Relaxed structures: Pm-3m MgAu(110) on Pnma TiSi(001)

8 cells of MgAu(110) on 5 of TiSi(001), with [001] along [100]; the film is strained by −0.1% and −1.5% in the plane and +0.6% along its normal. The learned potential PET-MAD placed the film on the substrate, for up to three pairs of terminations. DFT then relaxed up to 6 Å on each side of the interface, with the rest of the substrate held and the rest of the film rigid, and the same atoms of each slab alone.

The interface (40 Au, 40 Mg, 50 Si and 50 Ti atoms), relaxed in r2SCAN+rVV10:
180
Lattice="0 6.4998 0 -18.1347 0 0 0 0 35.84" pbc="T T F"
Si -15.416 0.216 6.658
Si -11.789 0.216 6.658
Si -8.162 0.216 6.658
Si -4.535 0.216 6.658
Si -0.908 0.216 6.658
Ti -17.23 1.908 6.756
Ti -13.604 1.908 6.756
Ti -9.977 1.908 6.756
Ti -6.35 1.908 6.756
Ti -2.723 1.908 6.756
Si -15.417 3.554 7.582
Si -11.79 3.554 7.582
Si -8.163 3.554 7.582
Si -4.536 3.554 7.582
Si -0.909 3.554 7.582
Ti -17.23 5.382 7.818
Ti -13.603 5.382 7.818
Ti -9.976 5.382 7.818
Ti -6.349 5.382 7.818
Ti -2.722 5.382 7.818
Ti -15.416 1.163 9.106
Ti -11.789 1.163 9.106
Ti -8.162 1.163 9.106
Ti -4.535 1.163 9.106
Ti -0.908 1.163 9.106
Si -17.229 2.981 9.14
Si -13.602 2.981 9.14
Si -9.975 2.981 9.14
Si -6.348 2.981 9.14
Si -2.721 2.981 9.14
Si -17.229 6.213 10.216
Si -13.602 6.213 10.216
Si -9.975 6.213 10.216
Si -6.348 6.213 10.216
Si -2.721 6.213 10.216
Ti -15.415 4.403 10.265
Ti -11.788 4.403 10.265
Ti -8.161 4.403 10.265
Ti -4.534 4.403 10.265
Ti -0.907 4.403 10.265
Si -15.415 0.286 11.636
Si -11.787 0.286 11.636
Si -8.161 0.286 11.636
Si -4.534 0.286 11.636
Si -0.907 0.286 11.636
Ti -17.228 2.107 11.553
Ti -13.601 2.107 11.553
Ti -9.974 2.107 11.553
Ti -6.347 2.107 11.553
Ti -2.72 2.107 11.553
Si -15.415 3.536 12.686
Si -11.787 3.536 12.686
Si -8.161 3.536 12.686
Si -4.534 3.536 12.686
Si -0.907 3.536 12.686
Ti -13.602 5.345 12.759
Ti -9.973 5.346 12.761
Ti -2.72 5.345 12.754
Ti -17.227 5.351 12.761
Ti -6.348 5.352 12.765
Ti -15.403 1.14 14.045
Ti -8.171 1.141 14.048
Ti -0.897 1.146 14.049
Ti -11.788 1.134 14.058
Ti -4.543 1.145 14.051
Si -17.222 2.967 14.123
Si -13.6 2.961 14.12
Si -9.975 2.961 14.123
Si -6.353 2.967 14.129
Si -2.72 2.957 14.162
Si -2.719 6.201 15.143
Si -17.2 6.213 15.166
Si -13.595 6.202 15.176
Si -9.976 6.206 15.178
Si -6.378 6.215 15.174
Ti -15.404 4.388 15.264
Ti -11.787 4.37 15.278
Ti -8.171 4.387 15.274
Ti -4.541 4.368 15.316
Ti -0.898 4.368 15.313
Ti -17.205 2.12 16.5
Ti -13.603 2.09 16.492
Ti -9.976 2.091 16.5
Ti -6.36 2.124 16.515
Si -4.529 0.26 16.551
Si -0.909 0.264 16.552
Ti -2.715 2.156 16.634
Si -15.386 0.286 16.686
Si -11.789 0.264 16.69
Si -8.187 0.296 16.706
Ti -10.017 5.191 17.639
Ti -17.187 5.303 17.633
Ti -6.391 5.306 17.639
Ti -2.712 5.31 17.644
Si -11.794 3.348 17.705
Si -15.425 3.424 17.702
Si -8.153 3.418 17.719
Ti -13.563 5.206 17.658
Si -4.582 3.549 17.872
Si -0.844 3.532 17.867
Au -4.795 1.275 18.775
Au -0.551 1.261 18.782
Mg -11.738 0.794 19.468
Au -13.827 2.644 19.538
Mg -16.083 0.929 19.588
Au -9.617 2.57 19.608
Mg -7.329 0.875 19.676
Mg -2.7 3.367 19.935
Au -4.755 5.238 19.928
Au -0.618 5.207 19.915
Mg -7.021 3.805 20.107
Mg -16.355 3.933 20.136
Mg -11.705 4.329 20.116
Au -9.216 5.576 20.105
Mg -2.673 0.514 20.165
Au -14.137 5.673 20.166
Mg -0.363 0.645 22.024
Au -11.697 2.301 21.96
Mg -4.924 0.654 22.075
Mg -9.481 0.768 22.149
Mg -13.939 0.823 22.197
Au -2.648 5.349 22.224
Au -7.189 5.608 22.229
Au -16.257 2.237 22.252
Au -7.183 2.229 22.283
Mg -13.969 3.899 22.254
Mg -9.45 3.901 22.262
Mg -4.937 3.862 22.291
Mg -0.346 3.869 22.277
Au -16.205 5.646 22.273
Au -2.633 2.236 22.367
Au -11.726 5.653 22.388
Mg -16.243 0.666 24.551
Mg -11.709 0.666 24.551
Mg -7.175 0.666 24.551
Mg -2.642 0.666 24.551
Au -13.976 2.291 24.551
Au -9.442 2.291 24.551
Au -4.909 2.291 24.551
Au -0.375 2.291 24.551
Mg -16.243 3.916 24.551
Mg -11.709 3.916 24.551
Mg -7.175 3.916 24.551
Mg -2.642 3.916 24.551
Au -13.976 5.541 24.551
Au -9.442 5.541 24.551
Au -4.909 5.541 24.551
Au -0.375 5.541 24.551
Mg -13.98 0.666 26.85
Mg -9.446 0.666 26.85
Mg -4.913 0.666 26.85
Mg -0.379 0.666 26.85
Au -16.247 2.291 26.857
Au -11.713 2.291 26.857
Au -7.179 2.291 26.857
Au -2.646 2.291 26.857
Mg -13.98 3.916 26.85
Mg -9.446 3.916 26.85
Mg -4.913 3.916 26.85
Mg -0.379 3.916 26.85
Au -16.247 5.541 26.857
Au -11.713 5.541 26.857
Au -7.179 5.541 26.857
Au -2.646 5.541 26.857
Au -13.986 2.291 29.052
Au -9.452 2.291 29.052
Au -4.919 2.291 29.052
Au -0.385 2.291 29.052
Au -13.986 5.54 29.052
Au -9.452 5.54 29.052
Au -4.919 5.54 29.052
Au -0.385 5.54 29.052
Mg -16.252 0.667 29.241
Mg -11.718 0.667 29.241
Mg -7.184 0.667 29.241
Mg -2.651 0.667 29.241
Mg -16.252 3.917 29.241
Mg -11.718 3.917 29.241
Mg -7.184 3.917 29.241
Mg -2.651 3.917 29.241

The strained slab of Pm-3m MgAu(110) alone (40 Au and 40 Mg atoms), relaxed in r2SCAN+rVV10:
80
Lattice="0 6.4998 0 -18.1347 0 0 0 0 22.4" pbc="T T F"
Mg -16.191 0.635 6.48
Mg -11.769 0.635 6.483
Mg -7.126 0.635 6.482
Mg -2.704 0.636 6.481
Mg -16.305 3.885 6.482
Mg -11.66 3.885 6.481
Mg -7.235 3.885 6.481
Mg -2.59 3.885 6.481
Au -9.447 2.19 6.699
Au -0.38 2.184 6.699
Au -13.981 2.333 6.699
Au -4.914 2.333 6.698
Au -13.981 5.437 6.698
Au -4.914 5.438 6.699
Au -9.447 5.581 6.699
Au -0.38 5.586 6.698
Mg -13.978 0.635 8.895
Mg -9.446 0.635 8.946
Mg -4.911 0.635 8.895
Mg -0.379 0.635 8.95
Au -16.246 2.259 8.865
Au -11.712 2.261 8.865
Au -7.178 2.259 8.865
Au -2.645 2.261 8.865
Mg -13.98 3.885 8.948
Mg -9.445 3.885 8.897
Mg -4.912 3.885 8.948
Mg -0.377 3.885 8.894
Au -16.246 5.511 8.865
Au -11.713 5.509 8.866
Au -7.179 5.511 8.866
Au -2.645 5.509 8.864
Mg -16.243 0.635 11.208
Mg -11.709 0.635 11.208
Mg -7.176 0.635 11.208
Mg -2.642 0.635 11.208
Au -13.976 2.26 11.208
Au -9.443 2.26 11.208
Au -4.909 2.26 11.208
Au -0.375 2.26 11.208
Mg -16.243 3.885 11.208
Mg -11.709 3.885 11.208
Mg -7.176 3.885 11.208
Mg -2.642 3.885 11.208
Au -13.976 5.51 11.208
Au -9.443 5.51 11.208
Au -4.909 5.51 11.208
Au -0.375 5.51 11.208
Mg -13.98 0.636 13.507
Mg -9.447 0.636 13.507
Mg -4.913 0.636 13.507
Mg -0.379 0.636 13.507
Au -16.247 2.26 13.513
Au -11.713 2.26 13.513
Au -7.179 2.26 13.513
Au -2.646 2.26 13.513
Mg -13.98 3.886 13.507
Mg -9.447 3.886 13.507
Mg -4.913 3.886 13.507
Mg -0.379 3.886 13.507
Au -16.247 5.51 13.513
Au -11.713 5.51 13.513
Au -7.179 5.51 13.513
Au -2.646 5.51 13.513
Au -13.986 2.26 15.709
Au -9.453 2.26 15.709
Au -4.919 2.26 15.709
Au -0.385 2.26 15.709
Au -13.986 5.51 15.709
Au -9.453 5.51 15.709
Au -4.919 5.51 15.709
Au -0.385 5.51 15.709
Mg -16.252 0.637 15.898
Mg -11.718 0.637 15.898
Mg -7.185 0.637 15.898
Mg -2.651 0.637 15.898
Mg -16.252 3.887 15.898
Mg -11.718 3.887 15.898
Mg -7.185 3.887 15.898
Mg -2.651 3.887 15.898
